Relaxed point defects in HfMoC2 (R3m)

Each is one defect in a periodic cell, named by the atoms that it adds and removes. Nearby atoms may have rearranged, and its site needn't be the most stable one. Unless it was free, the lattice is the bulk crystal's, which may come from another functional.

One interstitial O atom (C32Hf16Mo16O), relaxed in r2SCAN with the lattice free:
65
Lattice="-6.2504 -3.6087 -5.47 0 -7.2174 5.47 -6.2504 3.6087 5.47" pbc="T T T"
Mo -6.187 -3.576 -2.515
C -3.132 -1.812 -1.384
C -6.231 -7.236 -1.326
C -7.811 -4.514 -1.255
C -4.663 -4.52 -1.326
C -9.379 -1.784 -1.326
C -6.243 -1.784 -1.326
Hf -6.242 -5.419 0.007
Hf -7.811 -2.702 0.007
Hf -4.675 -2.703 -0.008
O -1.56 -0.905 0.675
C -6.249 -9.046 1.517
C -7.811 -6.328 1.525
C -4.682 -6.32 1.513
C -9.382 -3.606 1.525
C -6.239 -3.606 1.525
C -3.104 -3.599 1.517
C -10.955 -0.895 1.517
C -7.811 -0.901 1.513
C -4.666 -0.895 1.517
C -1.56 -0.905 2.036
Mo -7.811 -8.124 2.878
Mo -4.695 -8.122 2.865
Mo -9.37 -5.414 2.869
Mo -6.251 -5.414 2.869
Mo -3.128 -5.408 2.865
Mo -10.937 -2.708 2.878
Mo -7.811 -2.713 2.869
Mo -4.684 -2.708 2.878
Mo -9.377 -0.011 2.865
Mo -6.244 -0.011 2.865
Mo -1.56 -2.78 2.955
Mo -3.184 0.033 2.955
C -10.892 -6.293 4.094
C -7.811 -6.316 4.113
C -4.729 -6.293 4.094
C -1.56 -6.307 4.086
C -9.371 -3.612 4.113
C -6.25 -3.612 4.113
C -3.14 -3.627 4.144
C -7.811 -0.955 4.094
C -4.708 -0.912 4.144
C -6.239 1.796 4.086
Hf -12.42 -7.175 5.387
Hf -3.201 -7.175 5.387
Hf -7.811 -4.514 5.443
Hf -7.811 0.809 5.387
Hf -9.358 -7.212 5.452
Hf -6.263 -7.212 5.452
Hf -10.921 -4.504 5.452
Hf -4.7 -4.504 5.452
Hf -1.56 -4.525 5.462
Hf -9.374 -1.824 5.452
Hf -6.247 -1.824 5.452
Hf -3.129 -1.811 5.477
Hf -4.696 0.905 5.462
C -9.375 -5.417 6.981
C -6.246 -5.417 6.981
C -3.122 -5.438 6.987
C -7.811 -2.707 6.981
C -4.689 -2.711 6.983
C -6.266 0.009 6.987
Mo -7.811 -4.514 8.319
Mo -4.676 -4.513 8.335
Mo -6.243 -1.799 8.335
